Relaxed structures: Cr4GeSe8

One point defect at a time was put into Cr4GeSe8: Cr vacancy; Ge-on-Se antisite (3-fold site). The perfect cell has 26 atoms. Its lattice was held, and the atoms relaxed.

Cr4GeSe8 (F-43m), spin-polarized, relaxed in PBEsol:
{"group": "F-43m", "cell": {"a": 10.318}, "sites": [["Cr", "16e", 0.1166, 0.1166, 0.3834], ["Ge", "4a", 0, 0, 0], ["Se", "16e", 0.1201, 0.1201, 0.6201], ["Se", "16e", 0.1385, 0.1385, 0.1385]]}

A neutral Cr vacancy in Cr4GeSe8 (F-43m), 26-atom cell, spin-polarized, relaxed in PBEsol:
25
Lattice="0 -5.159 -5.159 0 -5.159 5.159 -10.318 0 0" pbc="T T T"
Se -6.328 -3.992 -3.726
Se -1.453 -3.708 -3.689
Se -1.453 -1.47 -1.451
Se -6.573 -6.655 -1.413
Se -3.694 -3.716 -1.443
Se -1.242 -6.434 -1.263
Cr -9.105 -6.368 -1.245
Cr -1.146 -4.007 -1.152
Se -9.031 -3.918 -1.241
Se -6.328 -1.433 -1.167
Ge -5.31 -5.056 -0.103
Cr -4.011 -9.109 1.163
Se -9.117 -6.37 1.211
Cr -1.252 -6.334 1.175
Cr -9.105 -3.914 1.209
Cr -6.349 -1.18 1.18
Se -3.907 -1.231 1.231
Se -1.242 -3.896 1.275
Se -3.837 -6.514 1.355
Se -8.902 -1.369 1.369
Se -6.573 -3.746 1.496
Se -8.843 -3.736 3.736
Cr -4.011 -6.322 3.95
Se -3.753 -3.987 3.987
Ge -0.05 -5.077 5.077

A neutral Cr vacancy in Cr4GeSe8 (F-43m), 26-atom cell, spin-polarized, relaxed in r2SCAN:
25
Lattice="0 -5.2449 -5.2449 0 -5.2449 5.2449 -10.4898 0 0" pbc="T T T"
Se -6.447 -4.076 -3.891
Se -3.826 -3.787 -1.458
Se -6.618 -6.713 -1.403
Cr -9.228 -6.51 -1.224
Se -1.22 -6.491 -1.244
Se -9.231 -4.033 -1.212
Cr -1.208 -4.027 -1.218
Se -6.447 -1.354 -1.169
Ge -5.366 -5.15 -0.095
Cr -4.067 -9.233 1.175
Se -9.258 -6.492 1.247
Cr -1.242 -6.46 1.215
Se -1.22 -4 1.246
Cr -6.481 -1.221 1.221
Se -4.014 -1.209 1.209
Se -3.907 -6.585 1.34
Cr -9.228 -4.021 1.265
Se -1.441 -9.065 1.415
Se -9.1 -1.391 1.391
Se -6.618 -3.842 1.468
Se -1.441 -6.66 3.82
Se -9.006 -3.889 3.889
Cr -4.067 -6.42 3.988
Se -3.952 -4.033 4.033
Ge -0.022 -5.195 5.195

A neutral Ge-on-Se antisite (3-fold site) in Cr4GeSe8 (F-43m), 26-atom cell, spin-polarized, relaxed in PBEsol:
26
Lattice="0 -5.159 -5.159 0 -5.159 5.159 -10.318 0 0" pbc="T T T"
Cr -4.007 -4.058 -4.004
Se -6.557 -6.566 -1.462
Se -3.767 -3.716 -1.443
Se -1.26 -6.386 -1.259
Cr -9.111 -6.357 -1.222
Se -9.104 -3.912 -1.247
Cr -1.236 -3.942 -1.217
Cr -4.007 -1.155 -1.101
Ge -5.131 -5.181 0.022
Ge -10.313 -0.013 0.013
Se -6.408 -9.069 1.238
Se -9.112 -6.382 1.223
Cr -1.249 -6.358 1.199
Cr -9.111 -3.937 1.198
Se -1.26 -3.9 1.227
Cr -6.237 -1.153 1.153
Ge -3.788 -1.349 1.349
Se -1.479 -8.902 1.414
Se -6.557 -3.697 1.407
Se -8.806 -1.419 1.419
Se -3.758 -6.655 1.496
Se -1.479 -6.573 3.743
Se -8.888 -3.729 3.729
Se -6.408 -6.397 3.91
Cr -6.356 -3.949 3.949
Se -3.905 -3.902 3.902
